Relaxed structures from a DFT study of these cases:
- MoCl5 adsorbed on a full inhibitor layer of acetylacetone (enol) (bound by Hacac → C5H7O2* + ½ H2; 2.7 per nm²) on bare Cu(111)
- MoCl5 adsorbed on a full inhibitor layer of acetylacetone (enol) (bound by Hacac → C5H7O2* + ½ H2; 2.7 per nm²), less one molecule per cell, on bare Cu(111)
- the reaction MoCl5 → MoCl4* + Cl* at a full inhibitor layer of acetylacetone (enol) (bound by Hacac → C5H7O2* + ½ H2; 2.7 per nm²), less one molecule per cell, on bare Cu(111)

They can include metastable forms and reference structures, such as a clean host or a free molecule. Learned potentials proposed many of the starting structures, and made any amorphous part.

A slab (C15Cl5Cu108H21MoO6, net moment 2.9 μB), relaxed in r2SCAN+rVV10 with the first 54 atoms held:
156
Lattice="13.0813 0 0 -6.5407 11.3288 0 0 0 25" pbc="T T F"
Cu 2.907 0 6
Cu 7.267 0 6
Cu 11.628 0 6
Cu 0.727 1.259 6
Cu 5.087 1.259 6
Cu 9.448 1.259 6
Cu -1.454 2.518 6
Cu 2.907 2.518 6
Cu 7.267 2.518 6
Cu 0.727 3.776 6
Cu 5.087 3.776 6
Cu 9.448 3.776 6
Cu -1.454 5.035 6
Cu 2.907 5.035 6
Cu 7.267 5.035 6
Cu -3.634 6.294 6
Cu 0.727 6.294 6
Cu 5.087 6.294 6
Cu -1.454 7.553 6
Cu 2.907 7.553 6
Cu 7.267 7.553 6
Cu -3.634 8.811 6
Cu 0.727 8.811 6
Cu 5.087 8.811 6
Cu -5.814 10.07 6
Cu -1.453 10.07 6
Cu 2.907 10.07 6
Cu 1.454 0 8.056
Cu 5.814 0 8.056
Cu 10.174 0 8.056
Cu -0.727 1.259 8.056
Cu 3.634 1.259 8.056
Cu 7.994 1.259 8.056
Cu 1.454 2.518 8.056
Cu 5.814 2.518 8.056
Cu 10.174 2.518 8.056
Cu -0.727 3.776 8.056
Cu 3.634 3.776 8.056
Cu 7.994 3.776 8.056
Cu -2.907 5.035 8.056
Cu 1.454 5.035 8.056
Cu 5.814 5.035 8.056
Cu -0.727 6.294 8.056
Cu 3.634 6.294 8.056
Cu 7.994 6.294 8.056
Cu -2.907 7.553 8.056
Cu 1.454 7.553 8.056
Cu 5.814 7.553 8.056
Cu -5.087 8.811 8.056
Cu -0.727 8.811 8.056
Cu 3.634 8.811 8.056
Cu -2.907 10.07 8.056
Cu 1.454 10.07 8.056
Cu 5.814 10.07 8.056
Cu 2.176 1.252 10.066
Cu 6.54 1.256 10.103
Cu 10.888 1.264 10.12
Cu -0.022 2.511 10.124
Cu 4.351 2.496 10.069
Cu 8.71 2.509 10.134
Cu 2.161 3.764 10.131
Cu 6.537 3.756 10.087
Cu 10.893 3.753 10.136
Cu -0.003 5.016 10.14
Cu 4.353 5.024 10.087
Cu 8.713 5.021 10.098
Cu -2.191 6.278 10.091
Cu 2.179 6.27 10.092
Cu 6.535 6.283 10.129
Cu 0.002 7.538 10.09
Cu 4.36 7.541 10.095
Cu 8.713 7.543 10.118
Cu -2.198 8.806 10.104
Cu 2.168 8.805 10.091
Cu 6.523 8.789 10.121
Cu -4.361 10.044 10.095
Cu -0.018 10.04 10.119
Cu 4.344 10.05 10.088
Cu -2.178 11.302 10.099
Cu 2.188 11.32 10.125
Cu 6.533 11.32 10.059
Cu 2.892 0.011 12.103
Cu 0.763 1.2 12.08
Cu 5.059 1.235 12.128
Cu 2.921 2.472 12.119
Cu 5.044 3.72 12.073
Cu 9.438 3.752 12.13
Cu 7.194 5.035 12.106
Cu -1.398 5.061 12.136
Cu 0.751 6.279 12.145
Cu 9.427 6.299 12.103
Cu -1.442 7.542 12.06
Cu 2.913 7.526 12.051
Cu 0.739 8.819 12.146
Cu 7.256 10.081 12.095
Cu 0.705 11.308 12.129
Cu 5.128 11.287 12.053
Cu 9.406 1.187 12.185
Cu 7.189 2.438 12.178
Cu 11.646 2.452 12.201
Cu 0.791 3.749 12.217
Cu 2.915 4.996 12.162
Cu 5.06 6.262 12.152
Cu 7.202 7.541 12.189
Cu -3.665 8.841 12.157
Cu 5.085 8.796 12.166
Cu -1.442 10.101 12.186
Cu 2.898 10.05 12.159
O 7.883 3.773 13.66
O -2.772 5.028 13.673
O -0.246 3.096 13.847
O 8.489 7.665 13.801
O -2.196 8.987 13.765
O 10.352 1.881 13.86
Cl 0.894 7.571 14.266
Cl 3.917 9.295 14.296
Cl 3.894 5.828 14.471
C 7.955 3.901 14.944
C 10.691 1.522 15.043
H 1.997 2.264 14.962
C -0.099 2.507 14.982
C 10.181 5.012 14.955
C -4.653 8.06 15.023
C -2.482 9.27 14.99
H 8.892 0.393 15.233
H -1.544 11.151 15.16
H 5.885 3.843 15.388
H -0.833 5.109 15.424
H 6.384 8.443 15.38
H 6.687 2.285 15.458
H -1.671 6.636 15.513
H 6.829 6.754 15.538
C 11.959 1.773 15.589
C 1.231 2.663 15.639
C 9.035 4.506 15.585
C -3.627 8.796 15.633
H -0.518 9.794 15.6
C 6.804 3.344 15.712
C -1.77 5.571 15.743
C -1.534 10.189 15.687
H 1.456 3.726 15.776
Mo 2.872 7.531 15.778
C 7.164 7.771 15.756
C 9.651 0.84 15.877
H 10.083 0.078 16.527
H 9.171 1.591 16.512
H 12.156 1.368 16.572
H 1.288 2.154 16.599
H 9.007 4.552 16.665
H -3.772 9.083 16.665
H -1.787 10.344 16.734
H 6.917 3.457 16.789
H -1.895 5.448 16.817
H 7.248 7.92 16.83
Cl 1.636 6.142 17.201
Cl 4.128 8.407 17.525

A slab (C15Cl5Cu108H21MoO6, net moment 2.9 μB), relaxed in r2SCAN+rVV10 with the first 54 atoms held:
156
Lattice="13.0813 0 0 -6.5407 11.3288 0 0 0 25" pbc="T T F"
Cu 2.907 0 6
Cu 7.267 0 6
Cu 11.628 0 6
Cu 0.727 1.259 6
Cu 5.087 1.259 6
Cu 9.448 1.259 6
Cu -1.454 2.518 6
Cu 2.907 2.518 6
Cu 7.267 2.518 6
Cu 0.727 3.776 6
Cu 5.087 3.776 6
Cu 9.448 3.776 6
Cu -1.454 5.035 6
Cu 2.907 5.035 6
Cu 7.267 5.035 6
Cu -3.634 6.294 6
Cu 0.727 6.294 6
Cu 5.087 6.294 6
Cu -1.454 7.553 6
Cu 2.907 7.553 6
Cu 7.267 7.553 6
Cu -3.634 8.811 6
Cu 0.727 8.811 6
Cu 5.087 8.811 6
Cu -5.814 10.07 6
Cu -1.453 10.07 6
Cu 2.907 10.07 6
Cu 1.454 0 8.056
Cu 5.814 0 8.056
Cu 10.174 0 8.056
Cu -0.727 1.259 8.056
Cu 3.634 1.259 8.056
Cu 7.994 1.259 8.056
Cu 1.454 2.518 8.056
Cu 5.814 2.518 8.056
Cu 10.174 2.518 8.056
Cu -0.727 3.776 8.056
Cu 3.634 3.776 8.056
Cu 7.994 3.776 8.056
Cu -2.907 5.035 8.056
Cu 1.454 5.035 8.056
Cu 5.814 5.035 8.056
Cu -0.727 6.294 8.056
Cu 3.634 6.294 8.056
Cu 7.994 6.294 8.056
Cu -2.907 7.553 8.056
Cu 1.454 7.553 8.056
Cu 5.814 7.553 8.056
Cu -5.087 8.811 8.056
Cu -0.727 8.811 8.056
Cu 3.634 8.811 8.056
Cu -2.907 10.07 8.056
Cu 1.454 10.07 8.056
Cu 5.814 10.07 8.056
Cu 2.182 1.236 10.083
Cu 6.539 1.259 10.094
Cu 10.892 1.259 10.122
Cu -0.025 2.509 10.111
Cu 4.35 2.508 10.065
Cu 8.712 2.506 10.131
Cu 2.153 3.763 10.115
Cu 6.531 3.765 10.093
Cu 10.894 3.753 10.137
Cu -0.004 5.016 10.144
Cu 4.347 5.039 10.116
Cu 8.712 5.015 10.088
Cu -2.184 6.275 10.072
Cu 2.167 6.26 10.06
Cu 6.536 6.283 10.145
Cu 0.028 7.532 10.12
Cu 4.392 7.534 10.092
Cu 8.718 7.549 10.134
Cu -2.21 8.805 10.113
Cu 2.157 8.811 10.06
Cu 6.529 8.787 10.116
Cu -4.355 10.045 10.111
Cu -0.019 10.045 10.107
Cu 4.336 10.04 10.108
Cu -2.19 11.309 10.084
Cu 2.19 11.319 10.114
Cu 6.521 11.309 10.064
Cu 2.92 7.528 11.959
Cu 2.879 0.028 12.145
Cu 7.239 0.009 12.094
Cu 0.744 1.194 12.065
Cu 5.065 1.261 12.09
Cu 2.915 2.485 12.106
Cu 5.031 3.738 12.093
Cu 9.436 3.739 12.124
Cu 7.225 5.041 12.111
Cu -1.411 5.068 12.133
Cu 9.444 6.287 12.083
Cu -1.429 7.547 12.059
Cu -1.406 10.077 12.133
Cu 7.247 10.074 12.074
Cu 5.101 11.274 12.082
Cu 9.415 1.183 12.18
Cu 7.192 2.453 12.171
Cu 11.643 2.451 12.203
Cu 0.766 3.717 12.183
Cu 2.886 5 12.155
Cu 0.746 6.29 12.191
Cu 5.057 6.267 12.24
Cu 7.249 7.533 12.187
Cu -3.652 8.768 12.228
Cu 0.717 8.799 12.175
Cu 5.065 8.784 12.199
Cu 2.873 10.03 12.155
O 7.852 3.699 13.688
O -2.834 5.011 13.668
O -2.776 10.102 13.665
O 10.407 1.852 13.875
O -0.206 3.136 13.865
O 8.394 8.09 13.997
Cl 1.676 9.446 14.327
Cl 1.724 5.97 14.375
Mo 3.491 7.726 14.492
Cl 5.206 9.495 14.462
Cl 5.162 5.944 14.56
H 2.039 2.067 14.798
C -0.021 2.48 14.957
C 7.992 3.719 14.97
C 10.131 4.986 14.953
C -2.807 10.151 14.961
H 4.525 0.779 15.142
C 10.761 1.521 15.06
C -4.549 8.379 15.227
H 6.816 2.001 15.336
H -0.835 10.819 15.343
H 8.805 0.743 15.401
H -0.899 5.222 15.435
H -1.82 6.71 15.424
C 1.356 2.509 15.537
C 12.039 1.771 15.586
H 5.988 3.524 15.621
C 9.057 4.367 15.6
C -1.859 11.119 15.588
H 1.684 3.541 15.681
C -1.862 5.655 15.719
C -3.652 9.359 15.717
C 6.943 3.004 15.753
C 9.762 0.806 15.913
H 7.56 6.607 15.895
H 3.563 11.118 16.13
C 7.698 7.636 16.221
H 6.703 8.09 16.263
H 1.426 1.954 16.471
H 12.254 1.339 16.555
H 9.069 4.364 16.682
H -1.971 11.177 16.669
H 7.177 2.941 16.814
H -1.998 5.584 16.796
H -3.611 9.485 16.791
H 9.645 1.321 16.87
Cl 3.326 7.831 16.853
H 8.133 7.668 17.219

A slab (C15Cl5Cu108H21MoO6, net moment 2.6 μB), relaxed in r2SCAN+rVV10 with the first 54 atoms held:
156
Lattice="13.0813 0 0 -6.5407 11.3288 0 0 0 25" pbc="T T F"
Cu 2.907 0 6
Cu 7.267 0 6
Cu 11.628 0 6
Cu 0.727 1.259 6
Cu 5.087 1.259 6
Cu 9.448 1.259 6
Cu -1.454 2.518 6
Cu 2.907 2.518 6
Cu 7.267 2.518 6
Cu 0.727 3.776 6
Cu 5.087 3.776 6
Cu 9.448 3.776 6
Cu -1.454 5.035 6
Cu 2.907 5.035 6
Cu 7.267 5.035 6
Cu -3.634 6.294 6
Cu 0.727 6.294 6
Cu 5.087 6.294 6
Cu -1.454 7.553 6
Cu 2.907 7.553 6
Cu 7.267 7.553 6
Cu -3.634 8.811 6
Cu 0.727 8.811 6
Cu 5.087 8.811 6
Cu -5.814 10.07 6
Cu -1.453 10.07 6
Cu 2.907 10.07 6
Cu 1.454 0 8.056
Cu 5.814 0 8.056
Cu 10.174 0 8.056
Cu -0.727 1.259 8.056
Cu 3.634 1.259 8.056
Cu 7.994 1.259 8.056
Cu 1.454 2.518 8.056
Cu 5.814 2.518 8.056
Cu 10.174 2.518 8.056
Cu -0.727 3.776 8.056
Cu 3.634 3.776 8.056
Cu 7.994 3.776 8.056
Cu -2.907 5.035 8.056
Cu 1.454 5.035 8.056
Cu 5.814 5.035 8.056
Cu -0.727 6.294 8.056
Cu 3.634 6.294 8.056
Cu 7.994 6.294 8.056
Cu -2.907 7.553 8.056
Cu 1.454 7.553 8.056
Cu 5.814 7.553 8.056
Cu -5.087 8.811 8.056
Cu -0.727 8.811 8.056
Cu 3.634 8.811 8.056
Cu -2.907 10.07 8.056
Cu 1.454 10.07 8.056
Cu 5.814 10.07 8.056
Cu 2.167 1.235 10.091
Cu 6.542 1.247 10.094
Cu 10.893 1.246 10.123
Cu -0.022 2.507 10.108
Cu 4.354 2.498 10.061
Cu 8.712 2.511 10.129
Cu 2.172 3.772 10.117
Cu 6.535 3.759 10.084
Cu 10.886 3.751 10.131
Cu -0.008 5.018 10.114
Cu 4.354 5.033 10.093
Cu 8.711 5.017 10.094
Cu -2.186 6.278 10.074
Cu 2.182 6.265 10.097
Cu 6.53 6.289 10.139
Cu 0.025 7.534 10.117
Cu 4.368 7.547 10.103
Cu 8.715 7.544 10.14
Cu -2.208 8.809 10.115
Cu 2.151 8.808 10.071
Cu 6.532 8.795 10.121
Cu -4.375 10.041 10.125
Cu -0.017 10.025 10.131
Cu 4.351 10.044 10.088
Cu -2.181 11.3 10.078
Cu 2.181 11.323 10.104
Cu 6.53 11.325 10.086
Cu -1.439 7.538 12.043
Cu 2.896 7.567 12.049
Cu 2.91 0.02 12.11
Cu 0.777 1.239 12.117
Cu 5.068 1.243 12.093
Cu 2.938 2.491 12.096
Cu 5.051 3.73 12.069
Cu 0.77 3.77 12.144
Cu 9.43 3.76 12.143
Cu -1.421 5.05 12.115
Cu 7.21 5.032 12.104
Cu 9.46 6.268 12.099
Cu 2.869 10.027 12.107
Cu -5.807 10.077 12.112
Cu 0.707 11.303 12.112
Cu 5.049 11.292 12.085
Cu 9.383 1.171 12.167
Cu 7.186 2.427 12.154
Cu 11.629 2.503 12.168
Cu 2.932 5.01 12.181
Cu 0.752 6.264 12.177
Cu 5.063 6.274 12.187
Cu 7.226 7.504 12.195
Cu -3.651 8.762 12.215
Cu 5.038 8.76 12.197
Cu -1.416 10.079 12.161
Cu 0.726 8.788 12.28
O 0.003 2.411 13.721
O 7.763 3.67 13.663
O -2.758 9.904 13.744
O 10.359 1.929 13.797
O 10.114 5.089 13.786
O 8.361 7.936 13.916
Cl 5.896 10.283 13.994
Mo 2.297 7.296 14.422
Cl 3.985 5.478 14.455
Cl 0.617 5.575 14.466
Cl 0.502 8.938 14.644
C 7.775 3.766 14.95
C 10.59 1.644 15.021
C -0.073 2.201 14.993
C 9.811 5.193 15.027
C -3.046 10.099 14.985
H 4.219 0.757 15.093
C 8.226 8.381 15.106
H 6.491 2.102 15.246
H 8.55 1.096 15.314
H -2.033 6.911 15.282
H 1.757 1.262 15.417
H 1.846 3.024 15.411
H 6.198 7.848 15.431
H 5.736 3.666 15.502
C 8.74 4.506 15.624
H 3.185 11.155 15.642
C 11.818 1.911 15.652
C 1.231 2.175 15.719
C 6.655 3.094 15.673
C -4.046 9.396 15.653
H -1.195 10.867 15.671
C -2.248 11.159 15.674
C 9.527 0.9 15.755
C -2.417 6.08 15.875
C 7.161 7.748 15.937
Cl 3.603 8.54 15.894
H 7.362 6.676 16.012
H -1.551 5.514 16.23
H 3.964 0.006 16.697
H 11.882 1.69 16.709
H 6.833 3.021 16.745
H 8.635 4.596 16.697
H -2.963 6.454 16.741
H -4.229 9.665 16.685
H 9.525 1.124 16.822
H 1.108 2.168 16.801
H 7.085 8.183 16.932
